Relaxed surfaces of YIr2 (Fd-3m)

Miller indices refer to the conventional cell with roughly a = 7.5 Å. A slab's termination, or an adsorbate's site, needn't be the most stable one. Unless it was free, the lattice is the bulk crystal's, which may come from another functional.

A (311) slab with CO added as an adsorbate (1 C, 64 Ir, 1 O and 32 Y atoms), relaxed in r2SCAN with the first 50 atoms held:
98
Lattice="10.6616 0 0 0 17.6803 0 0 0 24.3923" pbc="T T F"
Ir 3.998 3.609 6.747
Ir 9.329 3.609 6.747
Y 3.998 16.637 7.229
Y 9.329 16.637 7.229
Y 1.333 7.755 7.262
Y 6.664 7.755 7.262
Ir 3.998 5.967 7.531
Ir 9.329 5.967 7.531
Ir 1.333 14.696 7.569
Ir 6.664 14.696 7.569
Ir 2.683 1.579 7.695
Ir 5.313 1.579 7.695
Ir 8.014 1.579 7.695
Ir 10.644 1.579 7.695
Y 1.333 4.302 7.725
Y 6.664 4.302 7.725
Ir 0.063 10.521 7.735
Ir 2.603 10.521 7.735
Ir 5.394 10.521 7.735
Ir 7.933 10.521 7.735
Y 3.998 13.184 7.777
Y 9.329 13.184 7.777
Ir 3.998 8.469 8.512
Ir 9.329 8.469 8.512
Ir 1.333 17.148 8.492
Ir 6.664 17.148 8.492
Y 3.998 3.63 9.555
Y 9.329 3.63 9.555
Y 1.333 12.474 9.566
Y 6.664 12.474 9.566
Ir 2.682 6.43 9.741
Ir 5.314 6.43 9.741
Ir 8.013 6.43 9.741
Ir 10.645 6.43 9.741
Ir 0.008 15.277 9.788
Ir 2.658 15.277 9.788
Ir 5.339 15.277 9.788
Ir 7.988 15.277 9.788
Ir 1.333 1.975 9.88
Ir 6.664 1.975 9.88
Ir 3.998 10.824 9.932
Ir 9.329 10.824 9.932
Y 3.998 0.423 10.122
Y 9.329 0.423 10.122
Y 1.333 9.283 10.146
Y 6.664 9.283 10.146
Ir 1.333 4.42 10.887
Ir 6.664 4.42 10.887
Ir 3.998 13.261 11.005
Ir 9.329 13.261 11.005
Y 4.013 8.391 11.756
Y 9.336 8.421 11.779
Y 1.324 17.237 11.766
Y 6.664 17.264 11.764
Ir 1.332 6.842 11.956
Ir 6.668 6.862 11.962
Ir 3.97 15.712 12.011
Ir 9.315 15.714 12.012
Ir 2.67 2.404 12.102
Ir 5.323 2.409 12.102
Ir 8.006 2.421 12.102
Ir 10.655 2.401 12.106
Ir 2.646 11.224 12.064
Ir 5.352 11.263 12.115
Ir 0.024 11.206 12.188
Ir 7.986 11.269 12.204
Y 4.006 5.195 12.325
Y 9.331 5.216 12.327
Y 6.606 14.063 12.336
Y 1.278 14.001 12.376
Ir 4.02 0.533 13.373
Ir 9.323 0.535 13.406
Ir 1.426 9.175 13.373
Ir 6.704 9.212 13.371
Y 1.335 4.488 14.115
Y 6.673 4.507 14.126
Ir 2.759 7.112 14.157
Ir 5.298 7.142 14.17
Ir 8.082 7.17 14.163
Ir 10.616 7.17 14.158
Y 3.899 13.362 14.21
Y 9.184 13.429 14.246
Ir 2.617 16.13 14.206
Ir 5.315 16.117 14.187
Ir 7.935 16.126 14.197
Ir 10.66 16.106 14.193
Ir 3.994 2.983 14.323
Ir 9.317 2.981 14.323
Ir 6.519 11.735 14.347
Ir 1.565 11.474 14.454
Y 1.339 1.052 14.654
Y 6.647 1.064 14.663
Y 4.121 9.882 14.699
Y 9.401 10.023 14.691
Ir 1.18 14.086 15.224
Ir 6.56 14.087 15.162
C 0.388 12.359 15.675
O 9.835 11.937 15.964

A (311) slab with CO added as an adsorbate (1 C, 64 Ir, 1 O and 32 Y atoms), relaxed in r2SCAN with the first 50 atoms held:
98
Lattice="10.6616 0 0 0 17.6803 0 0 0 24.3923" pbc="T T F"
Ir 3.998 3.609 6.747
Ir 9.329 3.609 6.747
Y 3.998 16.637 7.229
Y 9.329 16.637 7.229
Y 1.333 7.755 7.262
Y 6.664 7.755 7.262
Ir 3.998 5.967 7.531
Ir 9.329 5.967 7.531
Ir 1.333 14.696 7.569
Ir 6.664 14.696 7.569
Ir 2.683 1.579 7.695
Ir 5.313 1.579 7.695
Ir 8.014 1.579 7.695
Ir 10.644 1.579 7.695
Y 1.333 4.302 7.725
Y 6.664 4.302 7.725
Ir 0.063 10.521 7.735
Ir 2.603 10.521 7.735
Ir 5.394 10.521 7.735
Ir 7.933 10.521 7.735
Y 3.998 13.184 7.777
Y 9.329 13.184 7.777
Ir 3.998 8.469 8.512
Ir 9.329 8.469 8.512
Ir 1.333 17.148 8.492
Ir 6.664 17.148 8.492
Y 3.998 3.63 9.555
Y 9.329 3.63 9.555
Y 1.333 12.474 9.566
Y 6.664 12.474 9.566
Ir 2.682 6.43 9.741
Ir 5.314 6.43 9.741
Ir 8.013 6.43 9.741
Ir 10.645 6.43 9.741
Ir 0.008 15.277 9.788
Ir 2.658 15.277 9.788
Ir 5.339 15.277 9.788
Ir 7.988 15.277 9.788
Ir 1.333 1.975 9.88
Ir 6.664 1.975 9.88
Ir 3.998 10.824 9.932
Ir 9.329 10.824 9.932
Y 3.998 0.423 10.122
Y 9.329 0.423 10.122
Y 1.333 9.283 10.146
Y 6.664 9.283 10.146
Ir 1.333 4.42 10.887
Ir 6.664 4.42 10.887
Ir 3.998 13.261 11.005
Ir 9.329 13.261 11.005
Y 3.998 8.406 11.738
Y 9.329 8.394 11.743
Y 1.321 17.248 11.759
Y 6.675 17.248 11.759
Ir 1.329 6.859 11.958
Ir 6.667 6.859 11.958
Ir 3.998 15.698 12.005
Ir 9.329 15.703 12.014
Ir 0.002 2.387 12.112
Ir 2.656 2.435 12.149
Ir 5.34 2.435 12.149
Ir 7.994 2.387 12.112
Ir 0.01 11.253 12.154
Ir 2.655 11.251 12.16
Ir 5.342 11.251 12.16
Ir 7.986 11.253 12.154
Y 3.998 5.222 12.304
Y 9.329 5.195 12.338
Y 1.333 14.045 12.341
Y 6.663 14.045 12.341
Ir 3.998 0.453 13.253
Ir 9.329 0.533 13.419
Ir 1.316 9.208 13.363
Ir 6.68 9.208 13.364
Y 1.352 4.483 14.13
Y 6.644 4.483 14.13
Ir 2.732 7.182 14.149
Ir 5.264 7.182 14.15
Ir 8.057 7.146 14.158
Ir 10.601 7.146 14.158
Y 3.998 13.379 14.173
Y 9.329 13.391 14.181
Ir 0.024 16.106 14.194
Ir 2.641 16.082 14.194
Ir 5.356 16.082 14.194
Ir 7.973 16.105 14.194
Ir 9.329 2.989 14.317
Ir 3.998 2.913 14.436
Ir 1.33 11.71 14.36
Ir 6.666 11.71 14.36
Y 3.998 9.931 14.629
Y 9.329 9.923 14.63
Y 1.421 1.033 14.659
Y 6.575 1.033 14.659
Ir 1.324 14.055 15.156
Ir 6.672 14.055 15.156
C 3.997 3.5 16.181
O 3.996 3.848 17.296

A (100) slab (24 Ir and 12 Y atoms), relaxed in r2SCAN:
36
Lattice="5.3308 0 0 0 10.6616 0 0 0 26.6084" pbc="T T F"
Ir 1.382 6.654 7.85
Ir 3.948 6.654 7.85
Y 2.665 4.088 8.536
Y 2.665 9.235 8.52
Ir 0 8.038 9.549
Ir 0 0.095 9.624
Ir 0 2.573 9.647
Ir 0 5.288 9.57
Y 2.665 6.667 10.49
Y 2.665 1.333 10.557
Ir 1.372 3.984 11.381
Ir 3.959 3.984 11.381
Ir 1.367 9.349 11.358
Ir 3.964 9.349 11.358
Y 0 6.658 12.346
Y 0 1.338 12.4
Ir 2.665 0 13.304
Ir 2.665 2.656 13.326
Ir 2.665 5.331 13.304
Ir 2.665 8.005 13.283
Y 0 9.324 14.208
Y 0 4.003 14.263
Ir 1.372 6.678 15.227
Ir 3.959 6.678 15.227
Ir 1.367 1.313 15.251
Ir 3.964 1.313 15.251
Y 2.665 3.994 16.119
Y 2.665 9.329 16.052
Ir 0 5.374 17.039
Ir 0 8.089 16.962
Ir 0 10.566 16.984
Ir 0 2.623 17.06
Y 2.665 1.426 18.088
Y 2.665 6.573 18.072
Ir 1.382 4.008 18.758
Ir 3.948 4.008 18.758

A (100) slab with O added as an adsorbate (48 Ir, 1 O and 24 Y atoms), relaxed in r2SCAN with the first 40 atoms held:
73
Lattice="10.6616 0 0 0 10.6616 0 0 0 26.6084" pbc="T T F"
Ir 1.382 6.654 6.6
Ir 3.948 6.654 6.6
Ir 6.713 6.654 6.6
Ir 9.279 6.654 6.6
Y 2.665 4.088 7.286
Y 7.996 4.088 7.286
Y 2.665 9.235 7.27
Y 7.996 9.235 7.27
Ir 0 5.288 8.32
Ir 5.331 5.288 8.32
Ir 0 8.038 8.299
Ir 5.331 8.038 8.299
Ir 0 0.095 8.374
Ir 5.331 0.095 8.374
Ir 0 2.573 8.397
Ir 5.331 2.573 8.397
Y 2.665 6.667 9.24
Y 7.996 6.667 9.24
Y 2.665 1.333 9.307
Y 7.996 1.333 9.307
Ir 1.372 3.984 10.131
Ir 3.959 3.984 10.131
Ir 6.703 3.984 10.131
Ir 9.289 3.984 10.131
Ir 1.367 9.349 10.108
Ir 3.964 9.349 10.108
Ir 6.698 9.349 10.108
Ir 9.295 9.349 10.108
Y 0 6.658 11.096
Y 5.331 6.658 11.096
Y 0 1.338 11.15
Y 5.331 1.338 11.15
Ir 2.665 8.005 12.033
Ir 7.996 8.005 12.033
Ir 2.665 0 12.054
Ir 7.996 0 12.054
Ir 2.665 2.656 12.076
Ir 7.996 2.656 12.076
Ir 2.665 5.331 12.054
Ir 7.996 5.331 12.054
Y 5.335 9.323 12.939
Y 10.658 9.323 12.939
Y 0.013 4.001 13.037
Y 5.318 4.001 13.037
Ir 6.699 6.649 13.948
Ir 9.293 6.649 13.948
Ir 1.364 1.309 14.022
Ir 3.967 1.309 14.022
Ir 6.691 1.345 13.971
Ir 9.301 1.345 13.971
Ir 1.372 6.674 13.999
Ir 3.959 6.674 13.999
Y 2.665 9.322 14.764
Y 7.996 9.331 14.757
Y 7.996 3.996 14.889
Y 2.665 3.986 15
Ir 5.448 8.089 15.684
Ir 10.545 8.089 15.684
Ir 5.448 10.565 15.711
Ir 10.544 10.565 15.711
Ir 0.029 5.406 15.835
Ir 5.302 5.406 15.835
Ir 0.033 2.585 15.868
Ir 5.298 2.585 15.868
Y 7.996 1.399 16.827
Y 7.996 6.601 16.813
Y 2.665 1.014 16.875
Y 2.665 6.95 16.86
O 2.665 9.336 16.922
Ir 1.401 4.02 17.524
Ir 3.93 4.02 17.524
Ir 6.723 4.008 17.511
Ir 9.27 4.008 17.511

A (100) slab (48 Ir and 24 Y atoms), relaxed in r2SCAN with the first 40 atoms held:
72
Lattice="10.6616 0 0 0 10.6616 0 0 0 26.6084" pbc="T T F"
Ir 1.382 6.654 6.6
Ir 3.948 6.654 6.6
Ir 6.713 6.654 6.6
Ir 9.279 6.654 6.6
Y 2.665 4.088 7.286
Y 7.996 4.088 7.286
Y 2.665 9.235 7.27
Y 7.996 9.235 7.27
Ir 0 5.288 8.32
Ir 5.331 5.288 8.32
Ir 0 8.038 8.299
Ir 5.331 8.038 8.299
Ir 0 0.095 8.374
Ir 5.331 0.095 8.374
Ir 0 2.573 8.397
Ir 5.331 2.573 8.397
Y 2.665 6.667 9.24
Y 7.996 6.667 9.24
Y 2.665 1.333 9.307
Y 7.996 1.333 9.307
Ir 1.372 3.984 10.131
Ir 3.959 3.984 10.131
Ir 6.703 3.984 10.131
Ir 9.289 3.984 10.131
Ir 1.367 9.349 10.108
Ir 3.964 9.349 10.108
Ir 6.698 9.349 10.108
Ir 9.295 9.349 10.108
Y 0 6.658 11.096
Y 5.331 6.658 11.096
Y 0 1.338 11.15
Y 5.331 1.338 11.15
Ir 2.665 8.005 12.033
Ir 7.996 8.005 12.033
Ir 2.665 0 12.054
Ir 7.996 0 12.054
Ir 2.665 2.656 12.076
Ir 7.996 2.656 12.076
Ir 2.665 5.331 12.054
Ir 7.996 5.331 12.054
Y 0 4.003 13.011
Y 5.331 4.003 13.011
Y 0.001 9.322 12.959
Y 5.33 9.322 12.959
Ir 1.366 1.313 14
Ir 3.964 1.313 14
Ir 6.697 1.312 14.001
Ir 9.295 1.312 14.001
Ir 1.373 6.677 13.977
Ir 3.958 6.677 13.977
Ir 6.703 6.678 13.978
Ir 9.289 6.678 13.978
Y 2.665 9.328 14.805
Y 7.996 9.328 14.803
Y 2.665 3.996 14.866
Y 7.996 3.996 14.866
Ir 0 8.089 15.713
Ir 5.331 8.089 15.713
Ir 0.001 10.568 15.737
Ir 5.33 10.568 15.737
Ir 5.332 2.623 15.81
Ir 10.661 2.623 15.81
Ir 0 5.372 15.787
Ir 5.33 5.372 15.787
Y 2.665 1.43 16.836
Y 7.996 1.428 16.837
Y 2.665 6.571 16.825
Y 7.996 6.572 16.824
Ir 1.383 4.007 17.511
Ir 3.948 4.007 17.511
Ir 6.713 4.009 17.513
Ir 9.279 4.009 17.513

A (100) slab with CO added as an adsorbate (1 C, 48 Ir, 1 O and 24 Y atoms), relaxed in r2SCAN with the first 40 atoms held:
74
Lattice="10.6616 0 0 0 10.6616 0 0 0 26.6084" pbc="T T F"
Ir 1.382 6.654 6.6
Ir 3.948 6.654 6.6
Ir 6.713 6.654 6.6
Ir 9.279 6.654 6.6
Y 2.665 4.088 7.286
Y 7.996 4.088 7.286
Y 2.665 9.235 7.27
Y 7.996 9.235 7.27
Ir 0 5.288 8.32
Ir 5.331 5.288 8.32
Ir 0 8.038 8.299
Ir 5.331 8.038 8.299
Ir 0 0.095 8.374
Ir 5.331 0.095 8.374
Ir 0 2.573 8.397
Ir 5.331 2.573 8.397
Y 2.665 6.667 9.24
Y 7.996 6.667 9.24
Y 2.665 1.333 9.307
Y 7.996 1.333 9.307
Ir 1.372 3.984 10.131
Ir 3.959 3.984 10.131
Ir 6.703 3.984 10.131
Ir 9.289 3.984 10.131
Ir 1.367 9.349 10.108
Ir 3.964 9.349 10.108
Ir 6.698 9.349 10.108
Ir 9.295 9.349 10.108
Y 0 6.658 11.096
Y 5.331 6.658 11.096
Y 0 1.338 11.15
Y 5.331 1.338 11.15
Ir 2.665 8.005 12.033
Ir 7.996 8.005 12.033
Ir 2.665 0 12.054
Ir 7.996 0 12.054
Ir 2.665 2.656 12.076
Ir 7.996 2.656 12.076
Ir 2.665 5.331 12.054
Ir 7.996 5.331 12.054
Y 10.618 9.321 12.943
Y 0.021 4.004 13.013
Y 5.319 3.998 13.008
Y 5.301 9.321 12.97
Ir 6.7 6.602 13.924
Ir 9.308 6.658 13.931
Ir 1.372 1.292 14.027
Ir 3.986 1.322 13.992
Ir 9.312 1.339 13.956
Ir 6.695 1.374 13.967
Ir 1.378 6.704 14.007
Ir 3.984 6.678 13.972
Y 2.584 9.336 14.802
Y 7.904 9.33 14.801
Y 2.691 4.005 14.913
Y 8.03 3.996 14.873
Ir 10.549 8.094 15.703
Ir 10.554 10.567 15.721
Ir 5.263 0.018 15.85
Ir 0.023 2.628 15.819
Ir 5.367 2.608 15.841
Ir 0.023 5.376 15.794
Ir 5.369 5.382 15.808
Ir 5.313 7.968 15.822
Y 8.077 1.438 16.842
Y 8.08 6.567 16.826
C 4.289 9.294 16.769
Y 2.645 1.342 16.868
Y 2.655 6.688 16.855
O 3.045 9.235 17.23
Ir 1.406 4.014 17.513
Ir 3.959 4.013 17.511
Ir 6.743 4.008 17.505
Ir 9.312 4.011 17.543
